Relaxed structures from a DFT study of the hcp Ru(0001) / 12.3 Si atoms per nm² / hcp Ru(0001) junction

They can include metastable forms and reference structures, such as a clean host or a free molecule. Learned potentials proposed many of the starting structures, and made any amorphous part.

The stack (Ru92Si7), relaxed in r2SCAN under constraints:
99
Lattice="8.1127 0 0 -4.0563 7.0258 0 0 0 35" pbc="T T F"
Ru 0 1.561 6.5
Ru 2.704 1.561 6.5
Ru 5.408 1.561 6.5
Ru -1.352 3.903 6.5
Ru 1.352 3.903 6.5
Ru 4.056 3.903 6.5
Ru -2.704 6.245 6.5
Ru 0 6.245 6.5
Ru 2.704 6.245 6.5
Ru 0 0 8.631
Ru 2.704 0 8.631
Ru 5.408 0 8.631
Ru -1.352 2.342 8.631
Ru 1.352 2.342 8.631
Ru 4.056 2.342 8.631
Ru -2.704 4.684 8.631
Ru 0 4.684 8.631
Ru 2.704 4.684 8.631
Ru 2.71 6.243 10.739
Ru 0.003 1.566 10.758
Ru 2.704 1.562 10.77
Ru 5.409 1.572 10.756
Ru -1.356 3.901 10.765
Ru 1.352 3.894 10.755
Ru 4.057 3.898 10.768
Ru -2.7 6.245 10.756
Ru -0.007 6.247 10.753
Ru 5.415 0.013 12.833
Ru 0.015 0.019 12.866
Ru 2.704 0.012 12.898
Ru -1.342 2.348 12.904
Ru 1.356 2.326 12.896
Ru 4.047 2.329 12.904
Ru -0.002 4.674 12.876
Ru 2.699 4.666 12.882
Ru 5.402 4.688 12.889
Ru 0.021 6.246 14.949
Ru 2.686 6.263 14.893
Ru 5.421 1.573 14.998
Ru -1.39 3.922 15.016
Ru 1.368 3.883 14.991
Ru 4.055 3.916 14.983
Ru -2.726 6.227 14.997
Ru 0.016 1.558 15.125
Ru 2.715 1.542 15.172
Si 8 0.008 17.006
Si 2.488 4.791 16.995
Si 1.377 2.331 17.092
Si 4.171 2.268 17.079
Si -1.338 2.479 17.095
Ru -0.063 4.745 17.096
Si -1.233 6.832 17.084
Ru 1.466 7.012 17.1
Ru 5.004 4.833 17.33
Ru 1.336 0.455 18.925
Ru 2.934 3.265 18.904
Ru 0.147 2.991 19.166
Ru 5.594 2.993 19.248
Ru 4.151 0.714 19.265
Ru 6.791 0.722 19.276
Ru -1.171 5.315 19.32
Ru 1.358 5.426 19.268
Si 4.115 5.396 19.493
Ru 0.149 1.442 21.335
Ru 2.761 1.502 21.315
Ru 1.496 3.789 21.318
Ru 5.507 1.476 21.374
Ru -1.235 3.791 21.352
Ru 4.162 3.799 21.384
Ru -2.594 6.169 21.405
Ru 0.094 6.17 21.383
Ru 2.799 6.171 21.402
Ru 1.459 0.697 23.497
Ru 4.146 0.704 23.481
Ru 6.875 0.703 23.492
Ru 0.118 3.025 23.463
Ru 2.806 3.033 23.491
Ru 5.522 3.03 23.497
Ru -1.241 5.366 23.496
Ru 1.451 5.359 23.487
Ru 4.166 5.368 23.478
Ru 0.105 1.471 25.611
Ru 2.809 1.471 25.611
Ru 5.513 1.471 25.611
Ru -1.247 3.813 25.611
Ru 1.457 3.813 25.611
Ru 4.161 3.813 25.611
Ru -2.599 6.155 25.611
Ru 0.105 6.155 25.611
Ru 2.809 6.155 25.611
Ru 1.457 0.691 27.742
Ru 4.161 0.691 27.742
Ru 6.866 0.691 27.742
Ru 0.105 3.033 27.742
Ru 2.809 3.033 27.742
Ru 5.513 3.033 27.742
Ru -1.247 5.375 27.742
Ru 1.457 5.375 27.742
Ru 4.161 5.375 27.742

The stack (Ru92Si7), relaxed in r2SCAN under constraints:
99
Lattice="8.1127 0 0 -4.0563 7.0258 0 0 0 35" pbc="T T F"
Ru 0 1.561 6.5
Ru 2.704 1.561 6.5
Ru 5.408 1.561 6.5
Ru -1.352 3.903 6.5
Ru 1.352 3.903 6.5
Ru 4.056 3.903 6.5
Ru -2.704 6.245 6.5
Ru 0 6.245 6.5
Ru 2.704 6.245 6.5
Ru 0 0 8.631
Ru 2.704 0 8.631
Ru 5.408 0 8.631
Ru -1.352 2.342 8.631
Ru 1.352 2.342 8.631
Ru 4.056 2.342 8.631
Ru -2.704 4.684 8.631
Ru 0 4.684 8.631
Ru 2.704 4.684 8.631
Ru -1.345 3.902 10.746
Ru 4.049 3.9 10.746
Ru 0.003 6.238 10.745
Ru 0.007 1.576 10.755
Ru 2.699 1.564 10.752
Ru 5.386 1.567 10.761
Ru 1.361 3.896 10.779
Ru -2.699 6.245 10.765
Ru 2.695 6.232 10.751
Ru 8.089 0.004 12.84
Ru 5.393 4.675 12.839
Ru 2.712 0.009 12.859
Ru 5.395 0.005 12.87
Ru 1.387 2.323 12.924
Ru 6.736 2.346 12.86
Ru 4 2.37 12.925
Ru 0.019 4.687 12.892
Ru 2.746 4.663 12.909
Si -2.758 6.276 14.751
Ru -1.272 3.87 14.925
Ru -0.104 1.622 14.976
Ru 5.377 1.561 14.977
Ru 0.064 6.2 14.997
Ru 2.633 6.294 14.97
Ru 1.394 3.888 15.074
Ru 2.559 1.344 15.341
Ru 4.185 4.12 15.319
Ru -1.826 5.798 16.915
Ru 6.685 0.746 17.146
Si 4.038 0.77 17.167
Si 1.008 0.969 17.249
Ru -0.219 3.203 17.152
Si 2.591 3.154 17.153
Si 5.501 3.172 17.162
Si 1.105 5.438 17.15
Si 3.853 5.61 17.236
Ru 3.939 2.39 19.078
Ru 2.577 4.722 19.121
Ru -0.174 4.757 19.232
Ru 5.275 4.76 19.249
Ru 2.553 0.044 19.264
Ru 5.266 0.032 19.251
Ru 7.948 0.056 19.35
Ru 1.239 2.388 19.255
Ru 6.631 2.373 19.298
Ru 3.923 0.847 21.344
Ru 1.211 5.504 21.345
Ru 1.224 0.846 21.365
Ru 6.613 0.82 21.415
Ru -0.133 3.181 21.371
Ru 2.579 3.179 21.351
Ru 5.257 3.17 21.351
Ru -1.5 5.521 21.358
Ru 3.907 5.495 21.382
Ru 5.255 0.047 23.492
Ru 7.975 0.049 23.509
Ru 2.566 0.055 23.481
Ru 1.217 2.4 23.494
Ru 3.912 2.394 23.478
Ru 6.613 2.399 23.496
Ru -0.144 4.74 23.483
Ru 2.558 4.732 23.49
Ru 5.268 4.734 23.492
Ru 1.207 0.836 25.618
Ru 3.912 0.836 25.618
Ru 6.616 0.836 25.618
Ru -0.145 3.178 25.618
Ru 2.559 3.178 25.618
Ru 5.264 3.178 25.618
Ru -1.497 5.52 25.618
Ru 1.207 5.52 25.618
Ru 3.912 5.52 25.618
Ru 2.559 0.056 27.749
Ru 5.264 0.056 27.749
Ru 7.968 0.056 27.749
Ru 1.207 2.397 27.749
Ru 3.912 2.397 27.749
Ru 6.616 2.397 27.749
Ru -0.145 4.739 27.749
Ru 2.559 4.739 27.749
Ru 5.264 4.739 27.749

The stack (Ru91Si7), relaxed in r2SCAN under constraints:
98
Lattice="8.1127 0 0 -4.0563 7.0258 0 0 0 35" pbc="T T F"
Ru 0 1.561 6.5
Ru 2.704 1.561 6.5
Ru 5.408 1.561 6.5
Ru -1.352 3.903 6.5
Ru 1.352 3.903 6.5
Ru 4.056 3.903 6.5
Ru -2.704 6.245 6.5
Ru 0 6.245 6.5
Ru 2.704 6.245 6.5
Ru 0 0 8.631
Ru 2.704 0 8.631
Ru 5.408 0 8.631
Ru -1.352 2.342 8.631
Ru 1.352 2.342 8.631
Ru 4.056 2.342 8.631
Ru -2.704 4.684 8.631
Ru 0 4.684 8.631
Ru 2.704 4.684 8.631
Ru 2.704 6.247 10.748
Ru 0.004 1.563 10.763
Ru 2.704 1.564 10.785
Ru 5.405 1.563 10.763
Ru -1.352 3.887 10.753
Ru 1.353 3.893 10.755
Ru 4.055 3.893 10.755
Ru -2.701 6.249 10.753
Ru -0.003 6.249 10.753
Ru 0.001 4.67 12.846
Ru 5.407 4.67 12.847
Ru -0.004 0.012 12.864
Ru 2.704 0.014 12.896
Ru 5.412 0.012 12.864
Ru 1.351 2.329 12.926
Ru 4.057 2.329 12.927
Ru 6.76 2.316 12.923
Ru 2.704 4.68 12.859
Ru -2.712 6.208 14.948
Ru 0.007 6.208 14.948
Ru -1.352 3.904 14.97
Ru 1.354 3.93 14.955
Ru 4.054 3.93 14.955
Ru 2.704 6.224 14.964
Ru 0.009 1.518 15.13
Ru 5.398 1.518 15.13
Ru 2.704 1.56 15.169
Si -1.352 6.852 16.947
Si -1.352 2.459 16.957
Si 1.378 2.594 17.004
Si 4.03 2.593 17.004
Si 1.419 6.69 16.989
Si 3.99 6.691 16.989
Ru -2.686 4.712 17.177
Ru -0.019 4.712 17.177
Ru 1.332 0.008 18.986
Ru 4.076 0.008 18.986
Ru 6.76 0.024 19.038
Ru 0.006 2.394 18.99
Ru 5.403 2.394 18.99
Ru 2.704 2.381 19.079
Ru 1.464 4.726 19.156
Ru 3.944 4.726 19.156
Si -1.352 4.684 19.287
Ru 1.345 1.549 21.181
Ru 4.063 1.549 21.181
Ru 6.76 1.587 21.178
Ru 0.018 3.901 21.214
Ru 5.39 3.901 21.214
Ru -1.352 6.255 21.202
Ru 1.347 6.26 21.193
Ru 4.061 6.26 21.193
Ru 2.704 3.871 21.252
Ru 1.349 0 23.33
Ru 4.059 0 23.33
Ru 6.76 0.013 23.299
Ru -0.002 2.337 23.326
Ru 2.704 2.327 23.339
Ru 5.41 2.337 23.326
Ru -1.353 4.687 23.305
Ru 1.357 4.694 23.338
Ru 4.051 4.694 23.338
Ru 1.352 1.565 25.451
Ru 4.056 1.565 25.451
Ru 6.76 1.565 25.451
Ru -0.001 3.906 25.451
Ru 2.704 3.906 25.451
Ru 5.408 3.906 25.451
Ru -1.353 6.248 25.451
Ru 1.352 6.248 25.451
Ru 4.056 6.248 25.451
Ru 1.352 0.003 27.582
Ru 4.056 0.003 27.582
Ru 6.76 0.003 27.582
Ru -0.001 2.345 27.582
Ru 2.704 2.345 27.582
Ru 5.408 2.345 27.582
Ru -1.353 4.687 27.582
Ru 1.352 4.687 27.582
Ru 4.056 4.687 27.582

The stack (Ru90Si7), relaxed in r2SCAN under constraints:
97
Lattice="8.1127 0 0 -4.0563 7.0258 0 0 0 35" pbc="T T F"
Ru 0 1.561 6.5
Ru 2.704 1.561 6.5
Ru 5.408 1.561 6.5
Ru -1.352 3.903 6.5
Ru 1.352 3.903 6.5
Ru 4.056 3.903 6.5
Ru -2.704 6.245 6.5
Ru 0 6.245 6.5
Ru 2.704 6.245 6.5
Ru 0 0 8.631
Ru 2.704 0 8.631
Ru 5.408 0 8.631
Ru -1.352 2.342 8.631
Ru 1.352 2.342 8.631
Ru 4.056 2.342 8.631
Ru -2.704 4.684 8.631
Ru 0 4.684 8.631
Ru 2.704 4.684 8.631
Ru 1.352 3.908 10.748
Ru 0.005 6.242 10.748
Ru 2.699 6.242 10.748
Ru -0.003 1.563 10.752
Ru 2.707 1.563 10.752
Ru 5.408 1.559 10.764
Ru -1.35 3.905 10.764
Ru 4.054 3.905 10.764
Ru -2.704 6.241 10.752
Ru 5.408 0.001 12.906
Ru 4.065 2.347 12.876
Ru 6.751 2.347 12.876
Ru 1.352 2.352 12.856
Ru -0.001 4.683 12.906
Ru 2.704 4.683 12.906
Ru 5.408 4.672 12.876
Ru -1.344 7.02 12.857
Ru 4.047 7.02 12.856
Ru 0.035 1.54 14.955
Ru 2.669 1.54 14.955
Ru 1.352 3.88 15.013
Ru -2.704 6.285 14.954
Ru -0.02 6.257 15.011
Ru 2.723 6.257 15.011
Ru 5.408 1.555 15.107
Ru -1.347 3.906 15.109
Ru 4.05 3.906 15.109
Si 1.352 0.779 16.919
Si -1.156 2.227 16.919
Si 3.86 2.227 16.919
Si 0.03 4.702 16.919
Si 2.674 4.702 16.919
Si -2.704 4.911 16.919
Si 1.352 6.992 16.919
Ru 5.408 1.554 18.732
Ru -1.347 3.906 18.73
Ru 4.051 3.906 18.73
Ru 1.352 3.88 18.826
Ru -0.02 6.257 18.827
Ru 2.724 6.257 18.827
Ru 0.035 1.54 18.884
Ru 2.669 1.54 18.884
Ru -2.704 6.285 18.885
Ru 5.408 0.001 20.933
Ru -0.001 4.683 20.933
Ru 2.704 4.683 20.933
Ru 4.065 2.347 20.963
Ru 6.751 2.347 20.963
Ru 1.352 2.352 20.982
Ru 5.408 4.672 20.963
Ru -1.344 7.02 20.982
Ru 4.047 7.02 20.982
Ru -0.004 1.563 23.086
Ru 2.707 1.563 23.086
Ru 5.408 1.559 23.074
Ru -1.35 3.905 23.074
Ru 1.352 3.908 23.09
Ru 4.054 3.905 23.074
Ru -2.705 6.241 23.086
Ru 0.005 6.242 23.091
Ru 2.699 6.242 23.091
Ru -0.001 0 25.207
Ru 2.704 0 25.207
Ru 5.408 0 25.207
Ru -1.353 2.342 25.207
Ru 1.352 2.342 25.207
Ru 4.056 2.342 25.207
Ru -2.705 4.684 25.207
Ru 0 4.684 25.207
Ru 2.704 4.684 25.207
Ru 0 1.561 27.338
Ru 2.704 1.561 27.338
Ru 5.408 1.561 27.338
Ru -1.353 3.903 27.338
Ru 1.352 3.903 27.338
Ru 4.056 3.903 27.338
Ru -2.705 6.245 27.338
Ru 0 6.245 27.338
Ru 2.704 6.245 27.338

The stack (Ru93Si7), relaxed in r2SCAN under constraints:
100
Lattice="8.1127 0 0 -4.0563 7.0258 0 0 0 35" pbc="T T F"
Ru 0 1.561 6.5
Ru 2.704 1.561 6.5
Ru 5.408 1.561 6.5
Ru -1.352 3.903 6.5
Ru 1.352 3.903 6.5
Ru 4.056 3.903 6.5
Ru -2.704 6.245 6.5
Ru 0 6.245 6.5
Ru 2.704 6.245 6.5
Ru 0 0 8.631
Ru 2.704 0 8.631
Ru 5.408 0 8.631
Ru -1.352 2.342 8.631
Ru 1.352 2.342 8.631
Ru 4.056 2.342 8.631
Ru -2.704 4.684 8.631
Ru 0 4.684 8.631
Ru 2.704 4.684 8.631
Ru -1.352 3.894 10.744
Ru -2.702 6.257 10.745
Ru -0.003 6.257 10.744
Ru 2.704 6.254 10.749
Ru 0.005 1.562 10.772
Ru 2.704 1.562 10.773
Ru 5.404 1.562 10.771
Ru 1.355 3.893 10.76
Ru 4.054 3.893 10.76
Ru -2.698 4.684 12.844
Ru -0.007 4.683 12.844
Ru 2.704 4.695 12.846
Ru 2.704 0.004 12.909
Ru 1.351 2.326 12.934
Ru 4.057 2.326 12.934
Ru 6.76 2.334 12.908
Ru 1.366 7.022 12.874
Ru 4.042 7.023 12.874
Ru 1.349 3.943 14.942
Ru 4.059 3.943 14.942
Ru -1.352 3.911 14.979
Ru -2.734 6.226 14.966
Ru 0.029 6.226 14.966
Ru -0.047 1.523 15.068
Ru 2.704 1.535 15.08
Ru 5.455 1.523 15.067
Ru 2.704 6.243 15.088
Si 1.018 2.579 16.905
Si 4.39 2.579 16.905
Si -1.352 6.63 16.921
Si -1.352 2.505 17.187
Ru 2.704 4.502 17.215
Ru -2.698 4.676 17.195
Ru -0.006 4.677 17.195
Si 1.371 6.685 17.212
Si 4.038 6.685 17.212
Ru 2.703 1.615 17.956
Ru -0.022 1.447 19.035
Ru 5.431 1.447 19.032
Ru -1.352 3.843 19.414
Ru 1.336 3.828 19.383
Ru 4.073 3.828 19.383
Ru -2.687 6.18 19.393
Ru -0.016 6.179 19.394
Ru 2.705 6.167 19.376
Si 2.709 1.461 20.083
Ru 6.761 2.24 21.451
Ru 0.013 4.627 21.521
Ru 2.705 4.604 21.504
Ru 5.396 4.627 21.52
Ru 1.353 6.982 21.486
Ru 4.057 6.982 21.486
Ru 1.269 2.325 21.63
Ru 4.142 2.326 21.633
Ru -1.352 6.875 21.671
Ru -0.023 1.475 23.675
Ru 2.705 1.497 23.693
Ru 5.433 1.475 23.676
Ru -1.351 3.825 23.664
Ru 1.355 3.855 23.693
Ru 4.055 3.856 23.694
Ru -2.734 6.168 23.706
Ru 0.031 6.168 23.706
Ru 2.705 6.182 23.668
Ru 1.353 2.274 25.806
Ru 4.057 2.274 25.806
Ru 6.761 2.274 25.806
Ru 0.001 4.616 25.806
Ru 2.705 4.616 25.806
Ru 5.409 4.616 25.806
Ru -1.351 6.958 25.806
Ru 1.353 6.958 25.806
Ru 4.057 6.958 25.806
Ru 0.001 1.493 27.937
Ru 2.705 1.493 27.937
Ru 5.409 1.493 27.937
Ru -1.351 3.835 27.937
Ru 1.353 3.835 27.937
Ru 4.057 3.835 27.937
Ru -2.704 6.177 27.937
Ru 0.001 6.177 27.937
Ru 2.705 6.177 27.937

One of the parted halves (Ru49Si5), relaxed in r2SCAN with the first 18 atoms held:
54
Lattice="8.1127 0 0 -4.0563 7.0258 0 0 0 35" pbc="T T F"
Ru 0 1.561 6.5
Ru 2.704 1.561 6.5
Ru 5.408 1.561 6.5
Ru -1.352 3.903 6.5
Ru 1.352 3.903 6.5
Ru 4.056 3.903 6.5
Ru -2.704 6.245 6.5
Ru 0 6.245 6.5
Ru 2.704 6.245 6.5
Ru 0 0 8.631
Ru 2.704 0 8.631
Ru 5.408 0 8.631
Ru -1.352 2.342 8.631
Ru 1.352 2.342 8.631
Ru 4.056 2.342 8.631
Ru -2.704 4.684 8.631
Ru 0 4.684 8.631
Ru 2.704 4.684 8.631
Ru -2.698 6.249 10.739
Ru -0.007 6.249 10.739
Ru 2.704 6.246 10.734
Ru 0.005 1.563 10.752
Ru 2.704 1.566 10.793
Ru 5.403 1.562 10.752
Ru -1.352 3.892 10.765
Ru 1.343 3.893 10.75
Ru 4.065 3.893 10.75
Ru 2.704 4.669 12.815
Ru 0.008 0.003 12.87
Ru 2.704 0.031 12.91
Ru 5.4 0.003 12.87
Ru 1.367 2.336 12.935
Ru 4.041 2.336 12.935
Ru 6.76 2.339 12.907
Ru -2.682 4.684 12.876
Ru -0.023 4.684 12.876
Ru 2.704 6.179 14.931
Ru -0.028 1.524 14.992
Ru 5.436 1.524 14.992
Ru 1.323 3.949 14.975
Ru 4.085 3.949 14.975
Ru -2.719 6.249 14.962
Ru 0.014 6.249 14.962
Ru -1.353 3.867 15.128
Ru 2.704 1.612 15.503
Si 1.024 2.637 17.027
Si 4.384 2.638 17.027
Si 1.487 6.729 17.035
Si 3.921 6.729 17.034
Si -1.352 6.783 16.96
Ru 2.704 4.506 17.115
Ru 6.76 2.023 17.237
Ru -2.669 4.805 17.177
Ru -0.036 4.805 17.178

One of the parted halves (Ru50Si4), relaxed in r2SCAN with the first 18 atoms held:
54
Lattice="8.1127 0 0 -4.0563 7.0258 0 0 0 35" pbc="T T F"
Ru 0 1.561 6.5
Ru 2.704 1.561 6.5
Ru 5.408 1.561 6.5
Ru -1.352 3.903 6.5
Ru 1.352 3.903 6.5
Ru 4.056 3.903 6.5
Ru -2.704 6.245 6.5
Ru 0 6.245 6.5
Ru 2.704 6.245 6.5
Ru 0 0 8.631
Ru 2.704 0 8.631
Ru 5.408 0 8.631
Ru -1.352 2.342 8.631
Ru 1.352 2.342 8.631
Ru 4.056 2.342 8.631
Ru -2.704 4.684 8.631
Ru 0 4.684 8.631
Ru 2.704 4.684 8.631
Ru -1.352 3.898 10.747
Ru -2.708 6.249 10.736
Ru 0.005 6.25 10.736
Ru -0.001 1.564 10.765
Ru 2.704 1.565 10.76
Ru 5.41 1.564 10.766
Ru 1.36 3.896 10.758
Ru 4.049 3.897 10.758
Ru 2.704 6.246 10.759
Ru 0.016 4.679 12.838
Ru 5.394 4.679 12.839
Ru 2.705 0.016 12.885
Ru 5.419 0.006 12.893
Ru 8.103 0.005 12.893
Ru -1.351 2.349 12.914
Ru 1.346 2.348 12.914
Ru 4.064 2.348 12.914
Ru 2.705 4.667 12.918
Ru -2.699 6.223 14.937
Ru -0.004 6.224 14.936
Ru -0.019 1.549 15.027
Ru 2.705 1.549 15.04
Ru 5.43 1.549 15.027
Ru -1.351 3.957 15
Ru 2.705 6.242 15.025
Ru 1.342 3.881 15.116
Ru 4.069 3.881 15.116
Si -3.957 6.903 17.006
Si 1.257 6.903 17.007
Si -1.351 7.009 17.023
Si -1.35 2.693 17.08
Ru -2.721 4.802 17.12
Ru 0.021 4.803 17.121
Ru 1.257 2.286 17.174
Ru 4.152 2.288 17.175
Ru 2.706 4.632 17.157

One of the parted halves (Ru42Si3), relaxed in r2SCAN with the first 18 atoms held:
45
Lattice="8.1127 0 0 -4.0563 7.0258 0 0 0 35" pbc="T T F"
Ru 1.358 1.575 25.537
Ru 4.063 1.575 25.537
Ru 6.767 1.575 25.537
Ru 0.006 3.917 25.537
Ru 2.71 3.917 25.537
Ru 5.415 3.917 25.537
Ru -1.346 6.259 25.537
Ru 1.358 6.259 25.537
Ru 4.063 6.259 25.537
Ru 1.358 0.014 27.668
Ru 4.063 0.014 27.668
Ru 6.767 0.014 27.668
Ru 0.006 2.356 27.668
Ru 2.71 2.356 27.668
Ru 5.415 2.356 27.668
Ru -1.346 4.698 27.668
Ru 1.358 4.698 27.668
Ru 4.063 4.698 27.668
Ru 1.35 0.126 19.168
Ru 4.103 0.059 19.196
Si 2.804 2.37 19.244
Ru 5.411 2.378 19.16
Ru 1.305 4.667 19.166
Ru 4.054 4.731 19.163
Ru 2.646 6.941 19.167
Si -0.082 2.21 19.285
Si -1.409 4.874 19.252
Ru 1.348 6.228 21.219
Ru 4.083 6.272 21.222
Ru 1.359 1.559 21.337
Ru 4.094 1.583 21.274
Ru 6.742 1.573 21.299
Ru 0.007 3.903 21.306
Ru 2.701 3.918 21.26
Ru 5.427 3.922 21.289
Ru -1.357 6.295 21.306
Ru 1.351 0.021 23.448
Ru 4.073 0.013 23.434
Ru -0.001 2.355 23.417
Ru 2.725 2.365 23.393
Ru 5.415 2.362 23.438
Ru -1.352 4.703 23.4
Ru 1.355 4.696 23.425
Ru 4.063 4.707 23.416
Ru 2.709 7.019 23.401

One of the parted halves (Ru49Si5), relaxed in r2SCAN with the first 18 atoms held:
54
Lattice="8.1127 0 0 -4.0563 7.0258 0 0 0 35" pbc="T T F"
Ru 0 1.561 6.5
Ru 2.704 1.561 6.5
Ru 5.408 1.561 6.5
Ru -1.352 3.903 6.5
Ru 1.352 3.903 6.5
Ru 4.056 3.903 6.5
Ru -2.704 6.245 6.5
Ru 0 6.245 6.5
Ru 2.704 6.245 6.5
Ru 0 0 8.631
Ru 2.704 0 8.631
Ru 5.408 0 8.631
Ru -1.352 2.342 8.631
Ru 1.352 2.342 8.631
Ru 4.056 2.342 8.631
Ru -2.704 4.684 8.631
Ru 0 4.684 8.631
Ru 2.704 4.684 8.631
Ru -2.698 6.249 10.74
Ru -0.007 6.249 10.739
Ru 2.704 6.246 10.734
Ru 0.005 1.562 10.752
Ru 2.704 1.566 10.793
Ru 5.403 1.562 10.752
Ru -1.352 3.892 10.765
Ru 1.343 3.893 10.75
Ru 4.065 3.893 10.751
Ru 2.704 4.669 12.815
Ru 0.009 0.003 12.87
Ru 2.704 0.031 12.91
Ru 5.4 0.003 12.87
Ru 1.367 2.336 12.935
Ru 4.041 2.336 12.935
Ru 6.76 2.339 12.907
Ru -2.682 4.684 12.877
Ru -0.022 4.684 12.877
Ru 2.704 6.179 14.931
Ru -0.028 1.524 14.991
Ru 5.437 1.524 14.992
Ru 1.323 3.949 14.975
Ru 4.086 3.949 14.976
Ru -2.718 6.249 14.963
Ru 0.014 6.249 14.962
Ru -1.352 3.867 15.129
Ru 2.705 1.612 15.505
Si 1.023 2.637 17.027
Si 4.386 2.637 17.027
Si 1.487 6.726 17.037
Si 3.922 6.727 17.036
Si -1.351 6.783 16.96
Ru 2.704 4.506 17.116
Ru 6.761 2.019 17.239
Ru -2.668 4.805 17.179
Ru -0.036 4.804 17.178

One of the parted halves (Ru43Si2), relaxed in r2SCAN with the first 18 atoms held:
45
Lattice="8.1127 0 0 -4.0563 7.0258 0 0 0 35" pbc="T T F"
Ru 1.358 1.575 25.537
Ru 4.063 1.575 25.537
Ru 6.767 1.575 25.537
Ru 0.006 3.917 25.537
Ru 2.71 3.917 25.537
Ru 5.415 3.917 25.537
Ru -1.346 6.259 25.537
Ru 1.358 6.259 25.537
Ru 4.063 6.259 25.537
Ru 1.358 0.014 27.668
Ru 4.063 0.014 27.668
Ru 6.767 0.014 27.668
Ru 0.006 2.356 27.668
Ru 2.71 2.356 27.668
Ru 5.415 2.356 27.668
Ru -1.346 4.698 27.668
Ru 1.358 4.698 27.668
Ru 4.063 4.698 27.668
Ru 1.354 0.008 19.182
Ru 4.08 0.068 19.193
Ru 2.77 2.344 19.193
Ru 5.381 2.337 19.17
Ru 1.33 4.682 19.193
Ru 3.981 4.696 19.174
Ru 2.671 6.972 19.176
Si 0.085 2.211 19.258
Si -1.431 4.833 19.257
Ru 4.078 1.584 21.221
Ru 2.694 3.922 21.237
Ru 1.357 6.243 21.237
Ru 4.058 6.255 21.25
Ru 1.37 1.552 21.305
Ru 6.764 1.578 21.281
Ru -0.001 3.911 21.312
Ru 5.417 3.911 21.282
Ru -1.36 6.277 21.302
Ru 1.352 0.009 23.436
Ru 4.074 0.021 23.412
Ru 6.766 0.003 23.408
Ru 0.005 2.348 23.403
Ru 2.722 2.361 23.413
Ru 5.408 2.351 23.418
Ru -1.352 4.699 23.402
Ru 1.352 4.694 23.426
Ru 4.054 4.702 23.407

One of the parted halves (Ru44Si), relaxed in r2SCAN with the first 18 atoms held:
45
Lattice="8.1127 0 0 -4.0563 7.0258 0 0 0 35" pbc="T T F"
Ru 0 1.561 6.5
Ru 2.704 1.561 6.5
Ru 5.408 1.561 6.5
Ru -1.352 3.903 6.5
Ru 1.352 3.903 6.5
Ru 4.056 3.903 6.5
Ru -2.704 6.245 6.5
Ru 0 6.245 6.5
Ru 2.704 6.245 6.5
Ru 0 0 8.631
Ru 2.704 0 8.631
Ru 5.408 0 8.631
Ru -1.352 2.342 8.631
Ru 1.352 2.342 8.631
Ru 4.056 2.342 8.631
Ru -2.704 4.684 8.631
Ru 0 4.684 8.631
Ru 2.704 4.684 8.631
Ru 2.702 1.569 10.75
Ru 5.41 1.569 10.75
Ru 0 1.561 10.777
Ru -1.357 3.899 10.752
Ru 1.356 3.899 10.752
Ru 4.056 3.904 10.765
Ru -2.711 6.244 10.75
Ru 0 6.246 10.773
Ru 2.709 6.244 10.751
Ru 2.697 0.004 12.867
Ru 5.414 0.004 12.868
Ru 1.358 2.347 12.928
Ru 4.055 2.344 12.908
Ru 6.752 2.347 12.929
Ru -0.001 4.68 12.87
Ru 2.704 4.684 12.909
Ru 5.407 4.684 12.909
Ru 4.056 7.02 12.929
Si -0.001 6.249 14.901
Ru -0.001 1.566 14.971
Ru 2.683 1.597 14.972
Ru 5.428 1.597 14.975
Ru -1.369 3.869 14.974
Ru 1.367 3.869 14.975
Ru 4.055 3.901 14.984
Ru -2.753 6.247 14.974
Ru 2.751 6.247 14.975

One of the parted halves (Ru48Si6), relaxed in r2SCAN with the first 18 atoms held:
54
Lattice="8.1127 0 0 -4.0563 7.0258 0 0 0 35" pbc="T T F"
Ru 1.358 1.575 25.537
Ru 4.063 1.575 25.537
Ru 6.767 1.575 25.537
Ru 0.006 3.917 25.537
Ru 2.71 3.917 25.537
Ru 5.415 3.917 25.537
Ru -1.346 6.259 25.537
Ru 1.358 6.259 25.537
Ru 4.063 6.259 25.537
Ru 1.358 0.014 27.668
Ru 4.063 0.014 27.668
Ru 6.767 0.014 27.668
Ru 0.006 2.356 27.668
Ru 2.71 2.356 27.668
Ru 5.415 2.356 27.668
Ru -1.346 4.698 27.668
Ru 1.358 4.698 27.668
Ru 4.063 4.698 27.668
Ru 0.123 3.766 16.924
Ru 1.423 6.684 16.891
Ru 2.757 3.8 16.979
Si 6.671 1.923 17.084
Si -0.879 5.996 17.118
Si 1.411 1.805 17.228
Si 4.26 1.914 17.159
Ru 5.58 4.27 17.245
Si 3.772 5.984 17.151
Ru -2.65 6.945 18.644
Ru 1.378 4.741 19
Ru 4.135 0.064 19.17
Ru 6.746 0.056 19.181
Ru 0 2.308 19.183
Ru 2.732 2.348 19.218
Ru 3.955 4.654 19.216
Ru 5.443 2.394 19.254
Si -1.311 4.647 19.296
Ru -1.359 6.256 21.242
Ru 4.079 6.265 21.241
Ru 1.358 1.532 21.256
Ru 4.055 1.574 21.309
Ru 6.785 1.571 21.309
Ru 0.023 3.915 21.286
Ru 2.667 3.909 21.308
Ru 5.407 3.941 21.334
Ru 1.354 6.26 21.262
Ru 1.356 0.002 23.383
Ru 4.061 0.01 23.416
Ru 6.77 0.014 23.407
Ru 2.705 2.349 23.434
Ru 0.009 2.354 23.43
Ru 5.416 2.357 23.437
Ru -1.341 4.706 23.394
Ru 1.357 4.71 23.419
Ru 4.049 4.707 23.426
